Relaxed surfaces of Pt2Br3Cl (P21)

Miller indices refer to the conventional cell with roughly a = 6.3 Å, b = 8.6 Å, c = 6.5 Å, beta = 103.0°. A slab's termination, or an adsorbate's site, needn't be the most stable one. Unless it was free, the lattice is the bulk crystal's, which may come from another functional.

A (100) slab with CO added as an adsorbate (12 Br, 1 C, 4 Cl, 1 O and 8 Pt atoms), relaxed in r2SCAN with the first 16 atoms held:
26
Lattice="6.5167 0 0 0 8.7363 0 0 0 25.5033" pbc="T T F"
Br 3.851 7.071 5.863
Cl 0.595 6.114 5.967
Pt 5.231 5.552 7.201
Pt 1.883 7.593 7.215
Br 3.139 0.515 8.489
Br 6.502 3.885 8.472
Br 3.375 4.865 8.604
Br 0.015 8.253 8.637
Pt 1.289 1.174 9.923
Pt 4.639 3.235 9.909
Cl 5.922 1.745 11.154
Br 2.662 2.712 11.249
Cl 5.999 6.113 11.849
Br 2.742 7.08 11.755
Pt 4.115 5.542 13.08
Pt 0.766 7.604 13.094
Br 5.361 3.729 14.206
Br 5.297 8.587 14.164
Br 2.34 4.979 14.621
Br 1.971 0.295 14.68
Pt 3.636 3.398 15.926
Pt 0.029 0.803 16.095
Cl 4.617 1.645 17.131
C 0.964 0.913 17.698
Br 1.973 3.648 17.659
O 1.425 0.638 18.701

A (100) slab with CO added as an adsorbate (12 Br, 1 C, 4 Cl, 1 O and 8 Pt atoms), relaxed in r2SCAN with the first 16 atoms held:
26
Lattice="6.5167 0 0 0 8.7363 0 0 0 25.5033" pbc="T T F"
Br 3.851 7.071 5.863
Cl 0.595 6.114 5.967
Pt 5.231 5.552 7.201
Pt 1.883 7.593 7.215
Br 3.139 0.515 8.489
Br 6.502 3.885 8.472
Br 3.375 4.865 8.604
Br 0.015 8.253 8.637
Pt 1.289 1.174 9.923
Pt 4.639 3.235 9.909
Cl 5.922 1.745 11.154
Br 2.662 2.712 11.249
Cl 5.999 6.113 11.849
Br 2.742 7.08 11.755
Pt 4.115 5.542 13.08
Pt 0.766 7.604 13.094
Br 2.031 0.498 14.396
Br 5.392 3.89 14.371
Br 2.269 4.892 14.522
Br 5.418 8.254 14.529
Pt 0.177 1.178 15.806
Pt 3.524 3.23 15.792
Cl 4.812 1.748 17.037
Br 1.557 2.704 17.141
C 0.879 7.401 17.807
O 0.238 7.543 18.724

A (100) slab (12 Br, 4 Cl and 8 Pt atoms), relaxed in r2SCAN with the first 16 atoms held:
24
Lattice="6.5167 0 0 0 8.7363 0 0 0 25.5033" pbc="T T F"
Br 3.851 7.071 5.863
Cl 0.595 6.114 5.967
Pt 5.231 5.552 7.201
Pt 1.883 7.593 7.215
Br 3.139 0.515 8.489
Br 6.502 3.885 8.472
Br 3.375 4.865 8.604
Br 0.015 8.253 8.637
Pt 1.289 1.174 9.923
Pt 4.639 3.235 9.909
Cl 5.922 1.745 11.154
Br 2.662 2.712 11.249
Cl 5.999 6.113 11.849
Br 2.742 7.08 11.755
Pt 4.115 5.542 13.08
Pt 0.766 7.604 13.094
Br 2.039 0.474 14.421
Br 5.393 3.887 14.367
Br 2.264 4.883 14.516
Br 5.426 8.243 14.542
Pt 0.179 1.178 15.806
Pt 3.525 3.226 15.787
Cl 4.811 1.745 17.033
Br 1.562 2.701 17.137

A (100) slab (12 Br, 4 Cl and 8 Pt atoms), relaxed in HSE06+D4 with the first 16 atoms held:
24
Lattice="6.5167 0 0 0 8.7363 0 0 0 25.5033" pbc="T T F"
Br 3.851 7.071 5.863
Cl 0.595 6.114 5.967
Pt 5.231 5.552 7.201
Pt 1.883 7.593 7.215
Br 3.139 0.515 8.489
Br 6.502 3.885 8.472
Br 3.375 4.865 8.604
Br 0.015 8.253 8.637
Pt 1.289 1.174 9.923
Pt 4.639 3.235 9.909
Cl 5.922 1.745 11.154
Br 2.662 2.712 11.249
Cl 5.999 6.113 11.849
Br 2.742 7.08 11.755
Pt 4.115 5.542 13.08
Pt 0.766 7.604 13.094
Br 5.386 3.893 14.327
Br 2.028 0.487 14.366
Br 2.271 4.868 14.481
Br 5.426 8.272 14.499
Pt 0.182 1.182 15.749
Pt 3.529 3.228 15.735
Cl 4.819 1.755 16.97
Br 1.559 2.7 17.069

A (100) slab with CO added as an adsorbate (12 Br, 1 C, 4 Cl, 1 O and 8 Pt atoms), relaxed in HSE06+D4 with the first 16 atoms held:
26
Lattice="6.5167 0 0 0 8.7363 0 0 0 25.5033" pbc="T T F"
Br 3.851 7.071 5.863
Cl 0.595 6.114 5.967
Pt 5.231 5.552 7.201
Pt 1.883 7.593 7.215
Br 3.139 0.515 8.489
Br 6.502 3.885 8.472
Br 3.375 4.865 8.604
Br 0.015 8.253 8.637
Pt 1.289 1.174 9.923
Pt 4.639 3.235 9.909
Cl 5.922 1.745 11.154
Br 2.662 2.712 11.249
Cl 5.999 6.113 11.849
Br 2.742 7.08 11.755
Pt 4.115 5.542 13.08
Pt 0.766 7.604 13.094
Br 5.306 8.631 14.098
Br 5.357 3.74 14.173
Br 2.335 4.952 14.576
Br 1.969 0.269 14.665
Pt 3.627 3.387 15.868
Pt 0.02 0.788 16.032
Cl 4.623 1.636 17.064
C 0.959 0.888 17.646
Br 1.94 3.607 17.567
O 1.422 0.622 18.639
